Relaxed structures: Al2Se2Te

A uniaxial stress strained Al2Se2Te along [100]. Positive strain is tensile. Indices refer to the conventional cell of the ordered crystal (I41md). The atoms and the rest of the lattice relaxed, so that the only stress is the imposed one.

Al2Se2Te (I41md), relaxed in rSCAN (GPAW):
{"group": "I4_1md", "cell": {"a": 7.312, "c": 10.783}, "sites": [["Al", "8b", 0, 0.221, 0.7497], ["Se", "8b", 0, 0.252, 0.9726], ["Te", "4a", 0, 0, 0.3548]]}

Al2Se2Te (I41md), -1.5% uniaxial strain along [100], relaxed in r2SCAN (our DFT code):
{"group": "Imm2", "cell": {"a": 7.213, "b": 7.338, "c": 10.836}, "sites": [["Al", "4c", 0.2215, 0.5, 0.7502], ["Al", "4d", 0, 0.2212, 0.9997], ["Se", "4c", 0.2499, 0.5, 0.5281], ["Se", "4d", 0, 0.2513, 0.7776], ["Te", "2a", 0, 0, 0.3969], ["Te", "2b", 0, 0.5, 0.1433]]}

Al2Se2Te (I41md), -1.5% uniaxial strain along [100], relaxed in PBEsol (our DFT code):
{"group": "Imm2", "cell": {"a": 7.132, "b": 7.257, "c": 10.693}, "sites": [["Al", "4c", 0.2224, 0.5, 0.7505], ["Al", "4d", 0, 0.222, 0.9997], ["Se", "4c", 0.2452, 0.5, 0.5252], ["Se", "4d", 0, 0.2465, 0.7745], ["Te", "2a", 0, 0, 0.4029], ["Te", "2b", 0, 0.5, 0.1487]]}

Al2Se2Te (I41md), -1.5% uniaxial strain along [100], relaxed in rSCAN (GPAW):
{"group": "Imm2", "cell": {"a": 7.202, "b": 7.326, "c": 10.821}, "sites": [["Al", "4c", 0.2215, 0.5, 0.7502], ["Al", "4d", 0, 0.2212, 0.9997], ["Se", "4c", 0.2497, 0.5, 0.5279], ["Se", "4d", 0, 0.251, 0.7775], ["Te", "2a", 0, 0, 0.3972], ["Te", "2b", 0, 0.5, 0.1437]]}

Al2Se2Te (I41md), -3% uniaxial strain along [100], relaxed in r2SCAN (our DFT code):
{"group": "Imm2", "cell": {"a": 7.103, "b": 7.354, "c": 10.875}, "sites": [["Al", "4c", 0.2221, 0.5, 0.7501], ["Al", "4d", 0, 0.2215, 0.9989], ["Se", "4c", 0.2477, 0.5, 0.5286], ["Se", "4d", 0, 0.2503, 0.7776], ["Te", "2a", 0, 0, 0.399], ["Te", "2b", 0, 0.5, 0.1418]]}

Al2Se2Te (I41md), -3% uniaxial strain along [100], relaxed in PBEsol (our DFT code):
{"group": "Imm2", "cell": {"a": 7.023, "b": 7.275, "c": 10.731}, "sites": [["Al", "4c", 0.2233, 0.5, 0.7505], ["Al", "4d", 0, 0.2223, 0.9988], ["Se", "4c", 0.243, 0.5, 0.5258], ["Se", "4d", 0, 0.2456, 0.7744], ["Te", "2a", 0, 0, 0.4054], ["Te", "2b", 0, 0.5, 0.147]]}

Al2Se2Te (I41md), -3% uniaxial strain along [100], relaxed in rSCAN (GPAW):
{"group": "Imm2", "cell": {"a": 7.092, "b": 7.342, "c": 10.859}, "sites": [["Al", "4c", 0.2221, 0.5, 0.7501], ["Al", "4d", 0, 0.2215, 0.9989], ["Se", "4c", 0.2475, 0.5, 0.5285], ["Se", "4d", 0, 0.25, 0.7774], ["Te", "2a", 0, 0, 0.3993], ["Te", "2b", 0, 0.5, 0.1421]]}

Al2Se2Te (I41md), -4.5% uniaxial strain along [100], relaxed in r2SCAN (our DFT code):
{"group": "Imm2", "cell": {"a": 6.993, "b": 7.371, "c": 10.914}, "sites": [["Al", "4c", 0.2228, 0.5, 0.75], ["Al", "4d", 0, 0.2219, 0.9982], ["Se", "4c", 0.2457, 0.5, 0.5292], ["Se", "4d", 0, 0.2494, 0.7775], ["Te", "2a", 0, 0, 0.4013], ["Te", "2b", 0, 0.5, 0.1403]]}

Al2Se2Te (I41md), -4.5% uniaxial strain along [100], relaxed in PBEsol (our DFT code):
{"group": "Imm2", "cell": {"a": 6.915, "b": 7.293, "c": 10.769}, "sites": [["Al", "4c", 0.2243, 0.5, 0.7504], ["Al", "4d", 0, 0.2227, 0.9979], ["Se", "4c", 0.2411, 0.5, 0.5265], ["Se", "4d", 0, 0.2447, 0.7743], ["Te", "2a", 0, 0, 0.408], ["Te", "2b", 0, 0.5, 0.1453]]}

Al2Se2Te (I41md), -4.5% uniaxial strain along [100], relaxed in rSCAN (GPAW):
{"group": "Imm2", "cell": {"a": 6.983, "b": 7.36, "c": 10.897}, "sites": [["Al", "4c", 0.2228, 0.5, 0.75], ["Al", "4d", 0, 0.2219, 0.9981], ["Se", "4c", 0.2454, 0.5, 0.5291], ["Se", "4d", 0, 0.2491, 0.7774], ["Te", "2a", 0, 0, 0.4016], ["Te", "2b", 0, 0.5, 0.1406]]}

Al2Se2Te (I41md), -4.5% uniaxial strain along [100], other dimensions held, relaxed in r2SCAN (our DFT code):
{"group": "Imm2", "cell": {"a": 6.993, "b": 7.322, "c": 10.798}, "sites": [["Al", "4c", 0.2229, 0.5, 0.7501], ["Al", "4d", 0, 0.2221, 0.9985], ["Se", "4c", 0.2451, 0.5, 0.5276], ["Se", "4d", 0, 0.2483, 0.7762], ["Te", "2a", 0, 0, 0.403], ["Te", "2b", 0, 0.5, 0.1435]]}

Al2Se2Te (I41md), -4.5% uniaxial strain along [100], other dimensions held, relaxed in PBEsol (our DFT code):
{"group": "Imm2", "cell": {"a": 6.915, "b": 7.241, "c": 10.655}, "sites": [["Al", "4c", 0.2243, 0.5, 0.7504], ["Al", "4d", 0, 0.223, 0.9983], ["Se", "4c", 0.2404, 0.5, 0.5248], ["Se", "4d", 0, 0.2435, 0.7729], ["Te", "2a", 0, 0, 0.4098], ["Te", "2b", 0, 0.5, 0.1489]]}

Al2Se2Te (I41md), -4.5% uniaxial strain along [100], other dimensions held, relaxed in rSCAN (GPAW):
{"group": "Imm2", "cell": {"a": 6.983, "b": 7.312, "c": 10.783}, "sites": [["Al", "4c", 0.2228, 0.5, 0.7501], ["Al", "4d", 0, 0.222, 0.9985], ["Se", "4c", 0.2448, 0.5, 0.5275], ["Se", "4d", 0, 0.248, 0.7761], ["Te", "2a", 0, 0, 0.4034], ["Te", "2b", 0, 0.5, 0.1437]]}
